Relaxed structures: Pd8Al21 with Ga on 21 of 42 Al sites

The cell and atoms relaxed within their starting symmetry. The learned potential PET-MAD chose the sites of any additives.

The crystal (Al21Ga21Pd16), relaxed in r2SCAN:
58
Lattice="10.6586 0.128 -0.0158 -5.1681 9.3106 0.0143 -2.7588 -4.7127 9.1499" pbc="T T T"
Al 0.002 0.004 0.003
Ga 7.456 2.415 0.091
Ga -0.072 2.847 0.149
Ga 2.199 6.357 0.394
Pd 2.871 9.111 0.486
Ga 5.427 0.418 0.666
Pd 5.096 2.988 1.081
Ga 2.507 3.536 1.299
Al 6.502 5.12 1.406
Ga 4.45 7.258 1.448
Al -0.241 5.892 1.525
Pd -1.806 3.864 1.668
Al -3.524 7.947 1.872
Pd 1.2 1.128 2.113
Al -1.441 1.273 2.089
Pd 4.118 -1.088 2.481
Al 1.6 8.114 2.491
Al 3.687 1.417 2.7
Pd 1.963 5.515 2.91
Ga 6.373 2.241 3.12
Al 0.399 3.482 3.05
Al 4.313 4.377 3.157
Ga -2.347 5.831 3.285
Pd -4.932 6.387 3.501
Al -0.092 -0.379 3.908
Pd 7.975 0.387 4.072
Ga -2.04 3.028 4.185
Ga 0.227 6.528 4.434
Ga 3.363 7.092 4.47
Al 5.32 0.059 4.57
Ga 2.829 -1.292 4.746
Ga 1.749 1.721 4.671
Ga -4.291 4.328 4.983
Pd 4.286 2.53 5.053
Al 2.447 4.458 5.235
Pd 0.068 3.493 5.662
Ga -1.708 5.452 5.879
Al -1.088 1.205 5.982
Ga -3.973 1.919 6.038
Al 0.072 -2.632 6.095
Pd 1.063 -0.268 6.231
Al -3.329 -0.807 6.437
Pd 4.938 -1.522 6.684
Al 3.502 0.698 6.653
Pd -2.374 -3.12 7.034
Al -6.112 3.966 7.079
Al 0.727 5.477 7.294
Pd -3.689 4.954 7.495
Al 2.487 -1.995 7.618
Ga 1.367 2.738 7.681
Al -1.526 3.478 7.752
Ga -0.906 -0.771 7.859
Pd -2.675 1.193 8.068
Al -5.049 0.212 8.492
Pd 3.759 2.261 8.662
Ga 1.682 0.335 8.756
Ga -0.296 -3.352 8.965
Ga -4.359 2.946 9.056
